Relaxed structures: I-42d MgGeAs2(001) on P4/nmm BiOF(001)

2 cells of MgGeAs2(001) on 5 of BiOF(001), with [110] along [120]; the film is strained by −0.8% and −0.8% in the plane and +1.1% along its normal. The learned potential PET-MAD placed the film on the substrate, for up to three pairs of terminations. DFT then relaxed up to 6 Å on each side of the interface, with the rest of the substrate held and the rest of the film rigid, and the same atoms of each slab alone.

The interface (32 As, 30 Bi, 30 F, 16 Ge, 16 Mg and 30 O atoms), relaxed in r2SCAN+rVV10:
154
Lattice="3.7289 7.4578 0 -7.4578 3.7289 0 0 0 53.76" pbc="T T F"
F -5.457 3.902 6.699
F -1.728 3.902 6.699
F -5.457 7.631 6.699
F -1.728 7.631 6.699
F 2.001 7.631 6.699
Bi -0.102 1.746 7.523
Bi -3.831 5.475 7.523
Bi -0.102 5.475 7.523
Bi -3.831 9.204 7.523
Bi -0.102 9.204 7.523
O -1.885 1.847 8.831
O -3.744 3.707 8.83
O -0.016 3.707 8.83
O -5.613 5.576 8.831
O -1.885 5.576 8.831
O 1.844 5.576 8.831
O -3.744 7.436 8.83
O -0.016 7.436 8.83
O 3.713 7.435 8.83
O -1.885 9.305 8.831
Bi -5.639 3.669 10.119
Bi -1.91 3.669 10.119
Bi 1.819 3.669 10.119
Bi -1.91 7.398 10.119
Bi 1.819 7.398 10.119
F -3.68 1.938 10.992
F 0.049 1.938 10.992
F -3.68 5.666 10.992
F 0.049 5.666 10.992
F -3.68 9.395 10.992
F -5.593 3.729 12.872
F -1.864 3.729 12.872
F 1.864 3.729 12.872
F -1.864 7.458 12.872
F 1.864 7.458 12.872
Bi -3.729 1.864 13.722
Bi 0 1.864 13.722
Bi -3.729 5.593 13.722
Bi 0 5.593 13.722
Bi -3.729 9.322 13.722
O 0 0 15.019
O -1.864 1.864 15.019
O -3.729 3.729 15.019
O 0 3.729 15.019
O -5.593 5.593 15.019
O -1.864 5.593 15.019
O 1.864 5.593 15.019
O -3.729 7.458 15.019
O 0 7.458 15.019
O -1.864 9.322 15.019
Bi -5.593 3.729 16.317
Bi -1.864 3.729 16.317
Bi 1.864 3.729 16.317
Bi -1.864 7.458 16.317
Bi 1.864 7.458 16.317
F -3.729 1.864 17.166
F 0 1.864 17.166
F -3.729 5.593 17.166
F 0 5.593 17.166
F -3.729 9.322 17.166
F -5.404 3.606 19.049
F 1.622 3.824 18.995
F 1.584 7.336 19.036
F -1.875 3.682 19.1
F -1.703 7.512 19.062
Bi 0.01 1.893 19.903
Bi 0.005 5.587 19.887
Bi -3.708 9.234 19.886
Bi -0.012 9.259 19.933
Bi -3.661 5.412 19.997
O -3.746 11.119 21.024
O 1.825 5.52 21.123
O -5.574 5.582 21.104
O -3.68 7.369 21.122
O -1.84 1.801 21.237
O -0.023 3.683 21.246
O -1.861 9.264 21.229
O -0.014 7.437 21.319
O -3.708 3.656 21.378
O -1.857 5.534 21.41
Bi -5.7 3.711 22.53
Bi -5.573 7.443 22.467
Bi -1.892 7.445 22.502
Bi 1.965 7.396 22.481
Bi -1.768 3.565 22.628
F -3.89 9.189 23.108
F 0.033 1.596 23.204
F -2.764 1.626 23.899
F -4.412 5.575 23.898
F -0.032 6.691 24.041
As 0.317 3.645 25.227
As -1.716 9.639 25.217
Mg 0.335 7.958 25.448
Mg -4.919 5.749 25.754
Ge -1.949 3.992 26.141
Ge -3.944 9.753 26.162
As 0.187 5.348 26.978
As -5.477 3.566 27.194
As -2.112 1.854 27.309
As -3.846 7.573 27.289
Mg -2.011 6.125 28.437
Mg -0.254 0.559 28.518
Ge 1.689 4.304 28.69
Ge -3.909 2.45 28.767
As 0.827 2.445 30.013
As -1.048 8.014 30.025
As -3.097 4.333 30.053
As 2.472 6.157 30.057
Mg -1.121 3.417 31.445
Ge -4.852 5.281 31.448
Ge 0.742 7.145 31.448
Mg -2.986 9.011 31.445
As -2.008 1.419 32.845
As -5.828 3.55 32.845
As -0.235 5.414 32.845
As -3.873 7.013 32.845
Ge -0.191 0.619 34.247
Mg -3.918 2.482 34.242
Mg 1.675 4.347 34.242
Ge -2.055 6.212 34.247
As 0.609 2.44 35.643
As -2.855 4.39 35.643
As 2.738 6.255 35.643
As -1.255 8.033 35.643
Ge -1.123 3.417 37.044
Mg -4.85 5.282 37.041
Mg 0.743 7.146 37.041
Ge -2.987 9.01 37.044
As -2.099 1.685 38.441
As -5.737 3.284 38.44
As -0.144 5.148 38.44
As -3.964 7.278 38.441
Mg -0.189 0.618 39.837
Ge -3.92 2.483 39.843
Ge 1.673 4.348 39.843
Mg -2.054 6.211 39.837
As 0.874 2.526 41.239
As -3.12 4.304 41.238
As 2.474 6.168 41.238
As -0.991 8.119 41.239
Ge -4.861 5.306 42.609
Ge 0.732 7.17 42.609
Mg -1.113 3.365 42.682
Mg -2.978 8.959 42.682
As -5.776 3.558 44.021
As -0.183 5.422 44.021
As -2.112 1.41 44.146
As -3.976 7.003 44.146
Ge -2.241 5.693 45.217
Ge 3.353 7.558 45.217
Mg -3.842 2.86 45.62
Mg 1.752 4.724 45.62
As -2.122 4.234 46.949
As -3.987 9.827 46.949

The strained slab of I-42d MgGeAs2(001) alone (32 As, 16 Ge and 16 Mg atoms), relaxed in r2SCAN+rVV10:
64
Lattice="3.7289 7.4578 0 -7.4578 3.7289 0 0 0 35.84" pbc="T T F"
As 0.27 3.792 6.943
As -1.594 9.387 6.943
Ge -1.972 3.853 7.986
Ge -3.837 9.447 7.985
Mg -5.547 5.76 8.068
Mg 0.046 7.625 8.068
As -5.441 3.244 8.999
As 0.154 5.109 8.998
As -1.978 1.719 9.231
As -3.842 7.312 9.23
Mg -0.185 0.26 10.387
Mg -2.049 5.853 10.387
Ge -3.846 2.247 10.672
Ge 1.748 4.112 10.672
As 0.836 2.216 11.921
As -1.028 7.809 11.921
As -3.097 4.108 12.008
As 2.496 5.972 12.008
Mg -1.108 3.217 13.37
Ge -4.838 5.08 13.374
Ge 0.755 6.945 13.374
Mg -2.972 8.81 13.37
As -1.995 1.219 14.77
As -5.815 3.349 14.771
As -0.221 5.213 14.771
As -3.859 6.812 14.77
Ge -0.178 0.418 16.173
Mg -3.905 2.281 16.167
Mg 1.689 4.146 16.167
Ge -2.042 6.012 16.173
As 0.622 2.239 17.568
As -2.842 4.19 17.569
As 2.752 6.054 17.569
As -1.242 7.832 17.568
Ge -1.109 3.216 18.969
Mg -4.837 5.081 18.966
Mg 0.757 6.945 18.966
Ge -2.974 8.809 18.969
As -2.086 1.484 20.366
As -5.724 3.083 20.366
As -0.131 4.948 20.366
As -3.95 7.078 20.366
Mg -0.176 0.417 21.763
Ge -3.907 2.283 21.768
Ge 1.687 4.147 21.768
Mg -2.04 6.01 21.763
As 0.887 2.325 23.164
As -3.106 4.103 23.163
As 2.487 5.968 23.163
As -0.977 7.918 23.164
Ge -4.848 5.105 24.535
Ge 0.746 6.969 24.535
Mg -1.1 3.164 24.608
Mg -2.965 8.758 24.608
As -5.763 3.357 25.946
As -0.17 5.221 25.946
As -2.099 1.209 26.071
As -3.963 6.802 26.071
Ge -2.227 5.492 27.142
Ge 3.366 7.357 27.142
Mg -3.828 2.659 27.545
Mg 1.765 4.524 27.545
As -2.109 4.033 28.875
As -3.974 9.627 28.875
